Relaxed structures: P63/mmc BN(0001) on R-3m MgAl2Se4(0001)

7 cells of BN(0001) on 3 of MgAl2Se4(0001), with [5-4-10] along [10-10]; the film is strained by +1.4% and +1.4% in the plane and +0.5% along its normal. The learned potential PET-MAD placed the film on the substrate, for up to three pairs of terminations. DFT then relaxed up to 6 Å on each side of the interface, with the rest of the substrate held and the rest of the film rigid, and the same atoms of each slab alone.

The interface (12 Al, 42 B, 6 Mg, 42 N and 24 Se atoms), relaxed in r2SCAN+rVV10:
126
Lattice="0 6.7102 0 -5.8112 -3.3551 0 0 0 56" pbc="T T F"
Se -5.808 1.104 6.706
Se -1.934 1.104 6.706
Se -3.871 4.459 6.706
Al -5.809 -1.133 7.766
Al -3.872 2.222 7.766
Al -1.934 5.577 7.766
Se -5.81 -1.119 10.049
Se -3.873 2.236 10.049
Se -1.936 5.591 10.049
Mg -3.874 -2.237 11.483
Mg -1.937 1.118 11.483
Mg 0 4.473 11.483
Se -3.874 0 12.915
Se 0 0 12.915
Se -1.937 3.355 12.915
Al -3.874 0 15.2
Al 0 0 15.2
Al -1.937 3.355 15.2
Se -3.874 -2.237 16.253
Se -1.937 1.118 16.253
Se 0 4.474 16.253
Se -3.874 0 19.571
Se 0 0 19.571
Se -1.937 3.355 19.571
Al -3.874 -2.237 20.623
Al -1.937 1.118 20.623
Al 0 4.473 20.623
Se -3.874 -2.237 22.908
Se -1.937 1.118 22.908
Se 0 4.474 22.908
Mg -3.874 0 24.34
Mg 0 0 24.34
Mg -1.937 3.355 24.34
Se -1.937 -1.119 25.773
Se -3.874 2.236 25.776
Se 0 2.236 25.777
Al -5.81 -1.122 28.063
Al -3.873 2.234 28.061
Al -1.935 5.589 28.058
Se -3.87 -0.003 29.116
Se -1.937 3.354 29.115
Se 0 6.704 29.116
N -5.517 -2.587 32.623
B -4.411 -1.628 32.618
N -4.688 -0.191 32.623
N -2.197 0.288 32.598
B -3.581 0.767 32.602
B -1.089 1.247 32.617
N -3.857 2.206 32.591
B -5.241 2.686 32.602
N -1.366 2.684 32.621
B -2.749 3.164 32.602
B -0.26 3.643 32.616
N -3.027 4.602 32.599
N -0.537 5.081 32.598
B -1.92 5.561 32.598
B -5.524 -2.598 35.891
N -4.418 -1.639 35.891
B -4.694 -0.202 35.891
B -2.204 0.278 35.891
N -3.587 0.757 35.891
N -1.097 1.236 35.891
B -3.864 2.195 35.891
N -5.248 2.674 35.891
B -1.374 2.674 35.891
N -2.757 3.154 35.891
N -0.267 3.633 35.891
B -3.034 4.592 35.891
B -0.543 5.071 35.891
N -1.927 5.55 35.89
N -5.525 -2.599 39.165
B -4.418 -1.641 39.165
N -4.695 -0.203 39.165
N -2.204 0.276 39.165
B -3.588 0.756 39.165
B -1.097 1.235 39.165
N -3.865 2.194 39.165
B -5.248 2.673 39.165
N -1.374 2.673 39.165
B -2.758 3.152 39.165
B -0.267 3.632 39.165
N -3.034 4.59 39.165
N -0.544 5.069 39.165
B -1.927 5.549 39.165
B -5.525 -2.599 42.419
N -4.418 -1.641 42.419
B -4.695 -0.203 42.419
B -2.204 0.276 42.419
N -3.588 0.756 42.419
N -1.097 1.235 42.419
B -3.865 2.194 42.419
N -5.248 2.673 42.419
B -1.374 2.673 42.419
N -2.758 3.152 42.419
N -0.267 3.632 42.419
B -3.034 4.59 42.419
B -0.544 5.069 42.419
N -1.927 5.549 42.419
N -5.522 -2.601 45.806
B -4.415 -1.643 45.806
N -4.692 -0.204 45.806
N -2.201 0.275 45.806
B -3.585 0.753 45.806
B -1.094 1.233 45.806
N -3.862 2.192 45.806
B -5.245 2.671 45.806
N -1.371 2.672 45.806
B -2.754 3.15 45.806
B -0.264 3.629 45.806
N -3.032 4.589 45.806
N -0.541 5.068 45.806
B -1.924 5.547 45.806
B -5.528 -2.616 49.161
N -4.421 -1.657 49.16
B -4.698 -0.219 49.161
B -2.208 0.26 49.161
N -3.591 0.74 49.16
N -1.101 1.219 49.16
B -3.868 2.177 49.161
N -5.251 2.657 49.16
B -1.377 2.657 49.161
N -2.761 3.136 49.16
N -0.27 3.615 49.16
B -3.038 4.574 49.161
B -0.547 5.053 49.161
N -1.931 5.533 49.16

The strained slab of P63/mmc BN(0001) alone (42 B and 42 N atoms), relaxed in r2SCAN+rVV10:
84
Lattice="0 6.7102 0 -5.8112 -3.3551 0 0 0 30.24" pbc="T T F"
N -5.509 -2.598 6.751
B -4.402 -1.64 6.753
N -4.679 -0.202 6.751
N -2.188 0.277 6.751
B -3.572 0.757 6.753
B -1.081 1.236 6.753
N -3.848 2.195 6.751
B -5.232 2.674 6.753
N -1.358 2.674 6.751
B -2.741 3.153 6.753
B -0.251 3.633 6.753
N -3.018 4.591 6.751
N -0.528 5.07 6.751
B -1.911 5.55 6.753
B -5.523 -2.608 10.106
N -4.417 -1.649 10.107
B -4.693 -0.212 10.106
B -2.203 0.268 10.106
N -3.587 0.747 10.107
N -1.096 1.227 10.107
B -3.863 2.185 10.107
N -5.247 2.664 10.107
B -1.372 2.664 10.106
N -2.756 3.144 10.107
N -0.266 3.623 10.107
B -3.033 4.582 10.107
B -0.542 5.061 10.106
N -1.926 5.54 10.107
N -5.522 -2.602 13.494
B -4.415 -1.643 13.494
N -4.692 -0.205 13.494
N -2.201 0.274 13.494
B -3.585 0.753 13.494
B -1.094 1.232 13.494
N -3.861 2.191 13.494
B -5.245 2.67 13.494
N -1.371 2.67 13.494
B -2.755 3.15 13.494
B -0.264 3.629 13.494
N -3.031 4.588 13.494
N -0.541 5.067 13.494
B -1.924 5.546 13.494
B -5.522 -2.602 16.747
N -4.415 -1.643 16.747
B -4.692 -0.205 16.747
B -2.201 0.274 16.747
N -3.585 0.753 16.747
N -1.094 1.232 16.747
B -3.861 2.191 16.747
N -5.245 2.67 16.747
B -1.371 2.67 16.747
N -2.755 3.15 16.747
N -0.264 3.629 16.747
B -3.031 4.588 16.747
B -0.541 5.067 16.747
N -1.924 5.546 16.747
N -5.519 -2.603 20.134
B -4.412 -1.646 20.134
N -4.689 -0.207 20.134
N -2.198 0.273 20.134
B -3.581 0.751 20.134
B -1.091 1.23 20.134
N -3.858 2.19 20.134
B -5.242 2.668 20.134
N -1.368 2.669 20.134
B -2.751 3.147 20.134
B -0.261 3.627 20.134
N -3.028 4.586 20.134
N -0.538 5.066 20.134
B -1.921 5.544 20.134
B -5.525 -2.618 23.489
N -4.418 -1.659 23.489
B -4.695 -0.222 23.489
B -2.204 0.257 23.489
N -3.588 0.737 23.489
N -1.097 1.216 23.489
B -3.865 2.175 23.489
N -5.248 2.654 23.489
B -1.374 2.654 23.489
N -2.758 3.134 23.489
N -0.267 3.613 23.489
B -3.035 4.571 23.489
B -0.544 5.051 23.489
N -1.927 5.53 23.489
